Relaxed structures from a DFT study of an adlayer of WCp on W(110)

They can include metastable forms and reference structures, such as a clean host or a free molecule. Learned potentials proposed many of the starting structures, and made any amorphous part.

A slab (C40H40W108), relaxed in rev-vdW-DF2 with the first 50 atoms held:
188
Lattice="13.7347 0 0 -4.5782 12.9492 0 0 0 27.5" pbc="T T F"
W 0 0 6
W 2.747 0 6
W 5.494 0 6
W 8.241 0 6
W 10.988 0 6
W -0.916 2.59 6
W 1.831 2.59 6
W 4.578 2.59 6
W 7.325 2.59 6
W 10.072 2.59 6
W -1.831 5.18 6
W 0.916 5.18 6
W 3.663 5.18 6
W 6.41 5.18 6
W 9.156 5.18 6
W -2.747 7.769 6
W 0 7.769 6
W 2.747 7.769 6
W 5.494 7.769 6
W 8.241 7.769 6
W -3.663 10.359 6
W -0.916 10.359 6
W 1.831 10.359 6
W 4.578 10.359 6
W 7.325 10.359 6
W 0.916 1.295 8.243
W 3.663 1.295 8.243
W 6.41 1.295 8.243
W 9.157 1.295 8.243
W 11.903 1.295 8.243
W 0 3.885 8.243
W 2.747 3.885 8.243
W 5.494 3.885 8.243
W 8.241 3.885 8.243
W 10.988 3.885 8.243
W -0.916 6.475 8.243
W 1.831 6.475 8.243
W 4.578 6.475 8.243
W 7.325 6.475 8.243
W 10.072 6.475 8.243
W -1.831 9.064 8.243
W 0.916 9.064 8.243
W 3.663 9.064 8.243
W 6.409 9.064 8.243
W 9.157 9.064 8.243
W -2.747 11.654 8.243
W 0 11.654 8.243
W 2.747 11.654 8.243
W 5.494 11.654 8.243
W 8.241 11.654 8.243
W -1.813 5.181 10.443
W 6.401 5.187 10.443
W 5.485 7.765 10.447
W 0 0.026 10.504
W 5.492 0.007 10.491
W 8.233 0.001 10.485
W 10.997 0.002 10.498
W 1.829 2.587 10.497
W 4.572 2.579 10.515
W 7.32 2.586 10.508
W 10.079 2.572 10.502
W 12.812 2.593 10.516
W 0.912 5.176 10.462
W 3.657 5.165 10.508
W 9.149 5.179 10.467
W -2.737 7.786 10.49
W 0.007 7.762 10.511
W 2.739 7.763 10.475
W 8.242 7.783 10.463
W -0.906 10.339 10.479
W 1.841 10.352 10.487
W 4.594 10.367 10.464
W 7.332 10.35 10.48
W 10.059 10.372 10.51
W -1.84 12.942 10.468
W 7.315 6.502 12.634
W 10.081 6.478 12.568
W 3.664 9.036 12.647
W 0.075 11.644 12.636
W 0.91 1.294 12.74
W 3.6 1.279 12.717
W 9.147 1.3 12.726
W -0.041 3.886 12.664
W 8.272 3.864 12.659
W 5.568 3.963 12.686
W 10.949 3.992 12.676
W 1.876 6.394 12.731
W -0.883 6.493 12.709
W 4.622 6.458 12.71
W -1.876 9.133 12.686
W 6.391 9.08 12.68
W 2.835 11.627 12.661
W 8.207 11.641 12.686
W -2.734 11.651 12.723
W 5.465 11.678 12.714
W 6.394 1.292 12.785
W 2.724 3.86 12.75
W 0.931 9.002 12.796
W 9.14 9.033 12.817
W 11.873 1.327 12.87
C 4.901 0.014 14.398
C 8.851 7.149 14.384
C -0.663 8.254 14.402
C -0.395 2.514 14.493
H 11.304 4.074 14.512
H 0.462 11.756 14.528
H -0.429 3.694 14.598
H 9.706 6.412 14.58
H -1.571 8.986 14.612
W 4.637 2.692 14.738
W 2.74 7.808 14.68
W 7.232 10.383 14.747
H 7.096 0.555 14.844
W 10.12 2.779 14.834
C 7.517 6.674 14.847
W 9.114 12.657 14.834
H 2.729 0.222 14.935
W 3.76 5.14 14.895
H 7.202 5.625 14.873
W 4.545 10.172 14.867
C 6.026 0.785 15.044
C 12.031 1.901 15.01
H -1.925 6.46 15.033
C -0.934 6.924 14.999
W -3.462 10.409 15.04
C 3.729 0.608 15.108
C 0.604 8.767 15.1
C 9.089 8.455 15.169
C 0.669 1.903 15.346
H 1.68 2.313 15.352
H 0.626 9.804 15.443
H 7.288 3.716 15.57
C 6.948 7.638 15.692
H 10.014 8.236 15.736
H 9.492 0.023 15.759
C 0.042 6.646 15.955
C 7.858 8.668 15.991
H -0.697 11.187 16.04
C 8.219 3.496 16.094
H 5.937 7.594 16.074
C 0.966 7.718 16.077
C 12.405 1.067 16.167
H 9.296 5.456 16.161
C 4.692 12.022 16.237
C 5.572 1.289 16.321
H 2.441 11.923 16.309
C 4.161 1.173 16.361
C 9.283 4.397 16.385
C -1.67 10.925 16.435
C 0.037 1.275 16.475
C 3.405 11.461 16.497
H 8.006 1.311 16.596
C 8.585 2.221 16.618
H 0.029 5.734 16.552
C 5.681 11.048 16.631
H 11.695 0.603 16.842
C 5.022 5.55 16.84
H 6.065 5.834 16.817
H -1.514 8.716 16.839
H 6.764 11.287 16.752
C -2.706 11.854 16.767
H -2.584 12.923 16.751
C 4.586 4.193 16.93
C 3.874 6.395 16.948
C -2.085 9.64 16.896
H 3.887 7.481 17.047
H 1.442 7.954 17.036
H 7.885 9.13 16.985
H 6.198 1.625 17.142
C 10.307 3.677 17.07
C 3.163 4.203 17.125
C 2.739 5.54 17.14
C 3.587 10.179 17.088
H 3.529 1.407 17.217
C 9.855 2.343 17.231
H 5.274 3.386 17.153
C 4.981 9.92 17.192
H 2.515 3.343 17.264
H 1.729 5.858 17.325
H 0.521 1.005 17.412
H 11.253 4.083 17.421
H 2.785 9.538 17.444
C -3.77 11.137 17.405
C -3.37 9.782 17.477
H 5.446 9.042 17.634
H 10.37 1.55 17.758
H 9.065 11.566 17.838
H 9.772 8.967 17.886

A slab (C40H40W108), relaxed in rev-vdW-DF2 with the first 50 atoms held:
188
Lattice="13.7347 0 0 -4.5782 12.9492 0 0 0 27.5" pbc="T T F"
W 0 0 6
W 2.747 0 6
W 5.494 0 6
W 8.241 0 6
W 10.988 0 6
W -0.916 2.59 6
W 1.831 2.59 6
W 4.578 2.59 6
W 7.325 2.59 6
W 10.072 2.59 6
W -1.831 5.18 6
W 0.916 5.18 6
W 3.663 5.18 6
W 6.41 5.18 6
W 9.156 5.18 6
W -2.747 7.769 6
W 0 7.769 6
W 2.747 7.769 6
W 5.494 7.769 6
W 8.241 7.769 6
W -3.663 10.359 6
W -0.916 10.359 6
W 1.831 10.359 6
W 4.578 10.359 6
W 7.325 10.359 6
W 0.916 1.295 8.243
W 3.663 1.295 8.243
W 6.41 1.295 8.243
W 9.157 1.295 8.243
W 11.903 1.295 8.243
W 0 3.885 8.243
W 2.747 3.885 8.243
W 5.494 3.885 8.243
W 8.241 3.885 8.243
W 10.988 3.885 8.243
W -0.916 6.475 8.243
W 1.831 6.475 8.243
W 4.578 6.475 8.243
W 7.325 6.475 8.243
W 10.072 6.475 8.243
W -1.831 9.064 8.243
W 0.916 9.064 8.243
W 3.663 9.064 8.243
W 6.409 9.064 8.243
W 9.157 9.064 8.243
W -2.747 11.654 8.243
W 0 11.654 8.243
W 2.747 11.654 8.243
W 5.494 11.654 8.243
W 8.241 11.654 8.243
W 5.484 7.742 10.445
W -0.921 10.32 10.445
W 7.33 10.359 10.414
W -0.008 0.026 10.516
W 2.736 0.013 10.482
W 5.485 0.015 10.472
W 8.235 0.005 10.508
W -0.899 2.581 10.511
W 1.853 2.592 10.489
W 4.596 2.589 10.541
W 7.326 2.602 10.534
W 10.078 2.582 10.516
W -1.822 5.163 10.482
W 0.924 5.189 10.453
W 3.681 5.167 10.523
W 6.426 5.18 10.517
W 9.155 5.19 10.498
W -2.73 7.755 10.493
W -0.001 7.756 10.505
W 2.736 7.758 10.465
W 8.229 7.769 10.455
W -3.661 10.375 10.463
W 1.837 10.36 10.472
W 4.581 10.375 10.451
W 6.405 12.944 10.475
W 0.018 11.609 12.537
W 0.064 3.962 12.606
W 10.116 6.436 12.598
W 3.64 9.038 12.614
W 6.381 9.068 12.602
W 8.163 11.567 12.633
W 9.141 1.282 12.721
W 2.785 3.917 12.75
W 10.982 3.864 12.655
W 1.875 6.44 12.734
W 9.182 9.042 12.659
W -1.911 9.139 12.696
W 2.826 11.595 12.683
W 5.471 11.637 12.713
W -2.745 11.665 12.679
W 6.404 1.221 12.807
W 11.846 1.212 12.805
W 0.962 1.318 12.793
W 3.669 1.327 12.796
W 8.267 3.853 12.764
W 5.569 3.987 12.788
W -0.873 6.523 12.753
W 4.625 6.496 12.76
W 7.364 6.567 12.799
W 0.923 9.011 12.762
C 0.335 12.838 14.292
C 12.169 2.805 14.4
C -0.692 8.348 14.425
H 0.132 11.676 14.446
C -0.068 3.02 14.501
H 7.511 5.762 14.555
H -1.615 9.059 14.625
H 0.257 4.093 14.706
W 2.729 7.895 14.693
W 9.08 12.774 14.676
H 11.56 3.652 14.828
W 7.511 8.856 14.797
W 4.791 9.932 14.795
C 6.288 0.183 14.89
W 4.728 2.802 14.908
W 9.887 10.353 14.894
W 7.372 2.4 15.017
W 3.651 5.216 14.955
C 0.565 8.972 15.035
H 2.325 12.208 14.997
H 2.863 0.333 15.06
C 3.905 0.653 15.085
C 12.001 1.463 15.14
H 9.2 4.802 15.235
H -1.839 6.538 15.196
C 7.68 6.771 15.175
C -0.886 7.069 15.154
H 0.557 10.039 15.271
H 11.018 1.113 15.436
C 0.489 2.007 15.394
H 9.919 6.827 15.445
H 1.462 2.155 15.836
H 10.368 2.527 15.847
H 6.59 12.169 15.754
C 8.754 4.038 15.856
H 5.603 7.026 15.918
C 8.933 6.956 15.893
H 3.973 12.683 15.929
C 13.134 1.327 16.067
C 0.965 8.083 16.135
H -1.079 10.987 16.149
C 5.98 0.925 16.153
C 9.4 2.82 16.194
C 0.057 6.991 16.18
C 6.659 7.122 16.153
C 5.836 11.514 16.177
C 4.547 1.103 16.302
C 4.443 11.765 16.266
C -2.115 10.863 16.446
H 1.062 4.656 16.482
H 1.753 0.039 16.562
C 7.554 4.118 16.635
H 6.847 4.933 16.633
C -3.069 11.929 16.58
C 3.04 3.653 16.707
C 2.125 4.755 16.66
C 6.091 10.187 16.661
H 2.745 2.617 16.756
C 3.815 10.624 16.849
H -2.265 8.676 16.914
C -2.735 9.657 16.872
H 7.082 9.807 16.94
H 0.03 6.247 16.975
H 1.423 8.493 17.044
H 6.548 0.728 17.061
H 13.064 1.126 17.14
C 8.611 2.131 17.137
C 4.333 4.159 17.064
C 2.835 5.917 17.103
C 4.822 9.642 17.097
H 2.753 10.528 17.069
C 9.438 11.364 17.062
C 9.648 9.961 17.212
H 4.059 1.169 17.277
C 4.191 5.558 17.298
C 8.661 7.1 17.271
C 7.49 2.952 17.429
H 5.189 3.566 17.366
H 2.413 6.871 17.379
C 7.278 7.243 17.432
H 8.559 11.899 17.409
H 8.841 1.168 17.586
H 4.673 8.677 17.572
H 8.935 9.27 17.637
H 4.975 6.205 17.669
H 6.703 2.7 18.137
H 9.41 7.168 18.059
H 6.771 7.458 18.375

A slab (C45H45W109), relaxed in rev-vdW-DF2 with the first 50 atoms held:
199
Lattice="13.7347 0 0 -4.5782 12.9492 0 0 0 27.5" pbc="T T F"
W 0 0 6
W 2.747 0 6
W 5.494 0 6
W 8.241 0 6
W 10.988 0 6
W -0.916 2.59 6
W 1.831 2.59 6
W 4.578 2.59 6
W 7.325 2.59 6
W 10.072 2.59 6
W -1.831 5.18 6
W 0.916 5.18 6
W 3.663 5.18 6
W 6.41 5.18 6
W 9.156 5.18 6
W -2.747 7.769 6
W 0 7.769 6
W 2.747 7.769 6
W 5.494 7.769 6
W 8.241 7.769 6
W -3.663 10.359 6
W -0.916 10.359 6
W 1.831 10.359 6
W 4.578 10.359 6
W 7.325 10.359 6
W 0.916 1.295 8.243
W 3.663 1.295 8.243
W 6.41 1.295 8.243
W 9.157 1.295 8.243
W 11.903 1.295 8.243
W 0 3.885 8.243
W 2.747 3.885 8.243
W 5.494 3.885 8.243
W 8.241 3.885 8.243
W 10.988 3.885 8.243
W -0.916 6.475 8.243
W 1.831 6.475 8.243
W 4.578 6.475 8.243
W 7.325 6.475 8.243
W 10.072 6.475 8.243
W -1.831 9.064 8.243
W 0.916 9.064 8.243
W 3.663 9.064 8.243
W 6.409 9.064 8.243
W 9.157 9.064 8.243
W -2.747 11.654 8.243
W 0 11.654 8.243
W 2.747 11.654 8.243
W 5.494 11.654 8.243
W 8.241 11.654 8.243
W 0.909 5.186 10.445
W -0.917 10.354 10.425
W 4.599 10.366 10.446
W -0.003 0.013 10.544
W 2.736 0.015 10.478
W 5.479 0.017 10.474
W 8.249 0.006 10.498
W -0.911 2.578 10.489
W 1.84 2.581 10.486
W 4.583 2.579 10.522
W 7.311 2.584 10.511
W 10.066 2.561 10.481
W -1.838 5.197 10.475
W 3.642 5.166 10.47
W 6.411 5.189 10.476
W 9.149 5.169 10.453
W 0 7.762 10.511
W 2.738 7.767 10.476
W 5.5 7.785 10.46
W 8.245 7.77 10.499
W 10.979 7.764 10.517
W -3.66 10.36 10.511
W 1.839 10.351 10.466
W 7.336 10.375 10.495
W 6.427 12.948 10.538
W 0.004 3.887 12.583
W 10.949 3.927 12.589
W 4.547 6.487 12.616
W 0.059 11.613 12.578
W 2.816 11.627 12.559
W 2.731 3.907 12.705
W 8.192 3.853 12.701
W 5.511 3.974 12.713
W 1.787 6.443 12.733
W 7.271 6.495 12.682
W 9.969 6.478 12.718
W -1.751 9.124 12.67
W 0.966 9.054 12.68
W 3.693 9.093 12.682
W 6.411 9.069 12.652
W -2.675 11.646 12.699
W 5.52 11.675 12.745
W 6.396 1.25 12.791
W 0.932 1.27 12.785
W 3.654 1.317 12.773
W 9.167 1.313 12.777
W -0.952 6.479 12.768
W 9.174 9.063 12.786
W 8.237 11.539 12.755
W 11.92 1.355 12.873
C 0.454 12.899 14.347
C -0.423 2.573 14.423
C 11.235 5.231 14.414
H 11.22 4.056 14.498
H 0.442 11.719 14.492
H -0.333 3.72 14.555
W -2.714 7.834 14.735
H 4.336 10.78 14.746
W 3.731 5.38 14.833
H 7.537 5.682 14.824
W 5.37 7.627 14.751
W 2.696 7.859 14.806
W 7.219 2.615 14.854
W 4.586 2.807 14.856
H 9.103 5.307 14.905
W 9.206 12.654 14.868
H 2.92 0.171 15.037
C 6.33 0.444 14.997
H 1.743 2.317 14.983
H -0.314 5.704 15.017
W -3.303 10.348 14.952
W 6.593 12.86 15.007
C 3.916 0.602 15.1
C 0.744 1.884 15.078
C 10.045 5.8 15.098
C 12.057 2.078 15.204
C -1.384 5.908 15.165
H 0.056 9.257 15.168
H 2.478 12.585 15.151
H 6.786 9.948 15.449
H 11.331 2.836 15.511
C 7.029 6.369 15.519
C 4.99 11.282 15.471
H 2.229 10.817 15.641
H 8.266 8.231 15.712
H 1.028 4.398 15.781
C 0.92 9.008 15.79
C 6.234 10.747 15.928
C 2.065 9.823 16.039
C 7.417 7.638 16.051
C 5.882 1.244 16.198
H 3.057 2.834 16.232
H 5.483 4.902 16.176
C 5.819 5.958 16.195
H -0.542 10.992 16.174
H 8.369 0.082 16.255
C 4.453 1.149 16.32
C 0.316 1.297 16.327
C 12.61 1.276 16.323
H 8.484 4.492 16.301
C 4.66 12.396 16.309
C 10.421 6.35 16.382
C -1.905 6.381 16.421
H 9.633 2.094 16.485
C 3.119 3.93 16.517
H 0.451 6.933 16.505
C 1.095 7.796 16.515
C -1.566 10.796 16.465
C 1.744 4.464 16.592
C 8.058 3.651 16.839
C -2.12 9.517 16.806
C -2.53 11.783 16.788
H -2.336 12.841 16.835
H -1.52 8.622 16.926
C 2.947 9.106 16.89
C 6.465 7.99 17.043
C 6.664 11.531 17.019
H 6.485 1.363 17.105
C 8.783 2.433 17.074
H 0.909 1.244 17.241
H 9.732 6.574 17.195
C 5.499 6.968 17.156
C 2.341 7.851 17.192
C 5.703 12.554 17.245
H 12.099 1.227 17.282
H 3.92 1.294 17.262
H -1.313 6.692 17.277
H 3.901 9.472 17.258
C 10.273 9.731 17.274
C -3.708 11.132 17.253
H 6.455 8.914 17.616
H 9.588 8.967 17.63
H 7.543 11.354 17.62
H 9.183 11.653 17.681
H 2.721 7.068 17.838
C 3.641 4.089 17.888
C 1.494 4.878 17.885
H 4.682 6.923 17.865
H 10.346 0.369 18.011
C 7.177 3.834 17.96
H 6.545 4.7 18.126
H 4.628 3.762 18.205
C 8.303 1.883 18.28
H 0.555 5.291 18.254
H 8.588 0.937 18.733
C 2.668 4.655 18.678
C 7.325 2.752 18.821
H 6.772 2.584 19.744
H 2.766 4.889 19.739

A slab (C45H45W109), relaxed in rev-vdW-DF2 with the first 50 atoms held:
199
Lattice="13.7347 0 0 -4.5782 12.9492 0 0 0 27.5" pbc="T T F"
W 0 0 6
W 2.747 0 6
W 5.494 0 6
W 8.241 0 6
W 10.988 0 6
W -0.916 2.59 6
W 1.831 2.59 6
W 4.578 2.59 6
W 7.325 2.59 6
W 10.072 2.59 6
W -1.831 5.18 6
W 0.916 5.18 6
W 3.663 5.18 6
W 6.41 5.18 6
W 9.156 5.18 6
W -2.747 7.769 6
W 0 7.769 6
W 2.747 7.769 6
W 5.494 7.769 6
W 8.241 7.769 6
W -3.663 10.359 6
W -0.916 10.359 6
W 1.831 10.359 6
W 4.578 10.359 6
W 7.325 10.359 6
W 0.916 1.295 8.243
W 3.663 1.295 8.243
W 6.41 1.295 8.243
W 9.157 1.295 8.243
W 11.903 1.295 8.243
W 0 3.885 8.243
W 2.747 3.885 8.243
W 5.494 3.885 8.243
W 8.241 3.885 8.243
W 10.988 3.885 8.243
W -0.916 6.475 8.243
W 1.831 6.475 8.243
W 4.578 6.475 8.243
W 7.325 6.475 8.243
W 10.072 6.475 8.243
W -1.831 9.064 8.243
W 0.916 9.064 8.243
W 3.663 9.064 8.243
W 6.409 9.064 8.243
W 9.157 9.064 8.243
W -2.747 11.654 8.243
W 0 11.654 8.243
W 2.747 11.654 8.243
W 5.494 11.654 8.243
W 8.241 11.654 8.243
W 0.913 5.187 10.439
W 9.156 5.173 10.437
W -0.927 10.349 10.427
W -0.003 0.007 10.548
W 2.734 0.017 10.491
W 5.477 0.011 10.48
W 8.248 0.008 10.502
W -0.902 2.573 10.485
W 1.849 2.571 10.49
W 4.585 2.575 10.537
W 7.316 2.594 10.499
W 10.074 2.561 10.474
W -1.831 5.199 10.466
W 3.643 5.174 10.466
W 6.414 5.206 10.454
W -0.009 7.768 10.503
W 2.733 7.772 10.48
W 5.489 7.799 10.474
W 8.239 7.774 10.5
W 10.971 7.767 10.513
W 1.838 10.348 10.467
W 4.593 10.364 10.459
W 7.324 10.366 10.506
W 10.064 10.359 10.511
W 6.427 12.943 10.539
W 0.018 3.892 12.575
W 10.971 3.934 12.569
W 4.518 6.483 12.632
W -0.019 11.597 12.559
W 2.783 11.632 12.585
W 2.728 3.9 12.7
W 8.212 3.889 12.674
W 5.532 4 12.686
W 1.77 6.465 12.72
W 7.27 6.497 12.662
W 9.962 6.46 12.708
W 6.376 9.034 12.699
W -1.773 9.117 12.685
W 0.941 9.054 12.661
W 3.67 9.104 12.729
W -2.721 11.627 12.707
W 5.51 11.677 12.73
W 0.949 1.252 12.795
W 3.689 1.285 12.85
W 6.475 1.291 12.793
W 9.207 1.336 12.761
W -0.958 6.484 12.757
W 9.139 9.053 12.786
W 8.217 11.529 12.768
W 11.936 1.355 12.863
C 1.543 12.546 14.295
C -0.366 2.584 14.395
C 11.214 5.212 14.417
H -0.253 3.729 14.548
H 11.258 4.039 14.459
H 2.059 11.559 14.518
C 0.045 12.528 14.498
W 10.957 7.794 14.721
W 4.685 2.906 14.772
W 3.595 5.314 14.803
W 2.699 7.876 14.844
H -0.43 11.577 14.822
W 7.28 2.733 14.858
W 5.332 7.421 14.851
W 9.165 12.644 14.887
H 1.789 2.25 14.996
H 9.094 5.171 15.003
H -0.327 5.711 14.955
W -3.407 10.288 14.963
W 6.551 12.912 15.02
C 0.77 1.859 15.073
C 12.093 2.112 15.138
C 10.028 5.712 15.147
C -1.397 5.907 15.134
H 5.557 10.032 15.117
C 6.649 0.707 15.18
H 8.044 6.497 15.239
H 3.679 11.814 15.196
C 4.264 0.761 15.313
H -0.158 8.851 15.298
H 11.356 2.859 15.416
H 7.572 0.44 15.697
C 5.598 10.928 15.728
H 7.712 9.034 15.797
C 4.561 11.885 15.811
C 7.275 6.861 15.902
C 0.739 8.7 15.903
H 1.719 10.719 15.928
H 3.396 0.64 15.955
C 5.523 1.272 15.978
H 1.173 4.098 15.967
C 7.092 8.242 16.209
C 1.745 9.67 16.192
C 0.299 1.299 16.319
C 12.59 1.332 16.29
H 3.406 2.715 16.352
C 10.43 6.32 16.394
C -1.894 6.398 16.391
H 6.108 5.044 16.546
H 0.598 6.549 16.548
H -0.7 10.709 16.505
C 3.351 3.827 16.584
H 7.848 4.333 16.562
C 6.273 6.113 16.584
C 1.106 7.499 16.571
H 10.402 3.757 16.661
C 1.942 4.255 16.718
C -1.771 10.65 16.659
C 6.585 11.283 16.694
C -2.654 11.751 16.808
H -2.359 12.787 16.821
C 4.881 12.84 16.815
C 8.189 3.33 16.894
H 7.45 10.693 16.946
C 2.734 9.06 17.003
C -2.492 9.462 16.992
H 8.873 0.743 17.145
H 5.566 1.241 17.071
C 5.98 8.331 17.09
H 0.876 1.248 17.243
H 12.058 1.388 17.234
C 9.613 3.294 17.24
H 9.758 6.556 17.218
H -1.274 6.751 17.211
C 2.33 7.721 17.25
H -2.024 8.514 17.215
C -3.947 11.249 17.153
C 5.483 7.028 17.32
C 9.89 9.828 17.268
H 3.61 9.562 17.397
C 6.11 12.432 17.384
H 5.588 9.234 17.54
H 8.953 11.856 17.492
H 9.099 9.149 17.575
C 3.932 4.109 17.91
H 2.822 6.984 17.87
C 1.732 4.717 18.004
H 4.67 6.748 17.976
C 7.52 2.771 18.077
H 6.448 2.678 18.211
H 4.969 3.932 18.18
H 6.602 12.921 18.221
H 0.789 5.091 18.402
C 9.77 2.703 18.471
C 2.962 4.629 18.734
C 8.47 2.361 18.983
H 10.717 2.546 18.989
H 3.102 4.934 19.771
H 8.271 1.866 19.934

A slab (C45H45W109), relaxed in rev-vdW-DF2 with the first 50 atoms held:
199
Lattice="13.7347 0 0 -4.5782 12.9492 0 0 0 27.5" pbc="T T F"
W 0 0 6
W 2.747 0 6
W 5.494 0 6
W 8.241 0 6
W 10.988 0 6
W -0.916 2.59 6
W 1.831 2.59 6
W 4.578 2.59 6
W 7.325 2.59 6
W 10.072 2.59 6
W -1.831 5.18 6
W 0.916 5.18 6
W 3.663 5.18 6
W 6.41 5.18 6
W 9.156 5.18 6
W -2.747 7.769 6
W 0 7.769 6
W 2.747 7.769 6
W 5.494 7.769 6
W 8.241 7.769 6
W -3.663 10.359 6
W -0.916 10.359 6
W 1.831 10.359 6
W 4.578 10.359 6
W 7.325 10.359 6
W 0.916 1.295 8.243
W 3.663 1.295 8.243
W 6.41 1.295 8.243
W 9.157 1.295 8.243
W 11.903 1.295 8.243
W 0 3.885 8.243
W 2.747 3.885 8.243
W 5.494 3.885 8.243
W 8.241 3.885 8.243
W 10.988 3.885 8.243
W -0.916 6.475 8.243
W 1.831 6.475 8.243
W 4.578 6.475 8.243
W 7.325 6.475 8.243
W 10.072 6.475 8.243
W -1.831 9.064 8.243
W 0.916 9.064 8.243
W 3.663 9.064 8.243
W 6.409 9.064 8.243
W 9.157 9.064 8.243
W -2.747 11.654 8.243
W 0 11.654 8.243
W 2.747 11.654 8.243
W 5.494 11.654 8.243
W 8.241 11.654 8.243
W 0.907 5.187 10.442
W -0.908 10.359 10.414
W 4.601 10.366 10.445
W -0.006 0.018 10.536
W 2.738 0.021 10.468
W 5.489 0.027 10.482
W 8.248 0.007 10.525
W 11.001 0.002 10.535
W 1.837 2.585 10.482
W 4.592 2.58 10.528
W 7.313 2.583 10.547
W 10.056 2.56 10.497
W 12.817 2.583 10.488
W 3.645 5.157 10.463
W 6.411 5.175 10.491
W 9.138 5.17 10.468
W 11.889 5.194 10.475
W 0.002 7.761 10.503
W 2.738 7.763 10.469
W 5.508 7.774 10.451
W 8.249 7.767 10.492
W 10.98 7.762 10.51
W -3.659 10.363 10.499
W 1.84 10.354 10.457
W 7.342 10.384 10.486
W -0.001 3.891 12.582
W 10.925 3.931 12.598
W 4.545 6.486 12.594
W 6.436 9.07 12.61
W -1.732 9.15 12.627
W 0.07 11.612 12.564
W 2.794 11.611 12.578
W 8.178 3.821 12.736
W 2.723 3.913 12.698
W 5.485 3.939 12.74
W 1.785 6.441 12.725
W 7.259 6.478 12.714
W 9.983 6.502 12.717
W 0.971 9.052 12.686
W 3.687 9.077 12.656
W 8.243 11.543 12.742
W -2.679 11.656 12.67
W 0.919 1.288 12.763
W 3.643 1.319 12.757
W 9.138 1.282 12.794
W -0.95 6.474 12.761
W 9.196 9.07 12.773
W 5.503 11.642 12.773
W 6.389 1.236 12.911
W 11.912 1.349 12.87
C 0.294 12.911 14.342
C -0.406 2.582 14.418
C 11.241 5.305 14.392
H -0.329 3.732 14.546
H 11.188 4.132 14.509
H 4.709 10.519 14.504
H 0.228 11.737 14.493
H 7.464 5.543 14.593
W 5.39 7.727 14.687
W -2.551 7.899 14.721
W 3.749 5.432 14.844
W 2.672 7.844 14.801
W 9.247 12.679 14.848
H 2.71 0.193 14.865
W 4.45 2.838 14.907
H 9.076 5.71 14.869
W -3.291 10.37 14.924
C 3.699 0.64 14.983
H 1.751 2.362 15.004
H -0.285 5.667 15.015
W 6.672 12.825 15.007
C 6.114 0.401 15.145
C 0.759 1.909 15.088
C 10.092 6.015 15.06
C 12.079 2.08 15.181
W 7.109 2.505 15.161
C -1.344 5.923 15.157
C 6.977 6.367 15.212
H 0.116 9.323 15.267
C 5.258 11.127 15.27
H 2.174 12.494 15.377
H 11.365 2.846 15.481
H 8.363 8.112 15.54
H 9.705 4.167 15.631
H 7.167 9.976 15.564
H 2.37 10.788 15.611
H 3.792 12.732 15.768
H 9.841 1.58 15.944
H 5.497 4.857 15.902
C 7.492 7.544 15.865
C 0.988 9.048 15.865
C 6.461 10.705 15.944
C 5.773 5.962 15.954
H 0.883 4.32 16.055
C 2.17 9.823 16.057
C 4.67 12.175 16.054
C 8.983 3.601 16.175
C 5.536 1.141 16.313
C 4.107 1.157 16.264
C 0.322 1.309 16.328
C 12.61 1.266 16.306
H -0.577 11.018 16.253
C 9.086 2.21 16.392
H 3.082 2.984 16.363
C -1.838 6.412 16.418
C 10.491 6.492 16.369
C -1.612 10.808 16.499
C 3.075 4.106 16.585
H 0.492 6.982 16.598
C 1.161 7.827 16.577
C 1.657 4.458 16.801
C -2.166 9.519 16.803
C -2.6 11.779 16.79
H -2.422 12.836 16.838
C 3.07 9.076 16.863
C 7.909 4.101 16.955
C 5.614 6.882 17.047
C 6.634 7.849 16.953
H -1.551 8.639 16.968
H 7.627 5.137 17.078
C 6.596 11.504 17.098
H 3.498 1.247 17.164
H 9.812 6.742 17.18
C 2.443 7.838 17.192
H 4.05 9.414 17.187
C 10.207 9.719 17.229
C -3.789 11.113 17.207
C 5.515 12.423 17.157
H 5.954 1.073 17.308
H 12.08 1.219 17.26
H 0.9 1.272 17.252
C 8.044 1.832 17.264
H -1.23 6.662 17.283
H 9.514 8.945 17.545
H 7.848 0.832 17.636
C 7.305 3.004 17.599
H 6.721 8.717 17.603
H 9.06 11.618 17.568
H 4.835 6.835 17.798
H 2.829 7.045 17.822
H 7.375 11.439 17.849
H 9.964 0.228 17.928
C 3.704 4.356 17.898
H 4.757 4.195 18.119
C 1.484 4.875 18.101
H 6.444 3.046 18.26
H 0.546 5.203 18.549
C 2.751 4.812 18.778
H 2.925 5.09 19.818
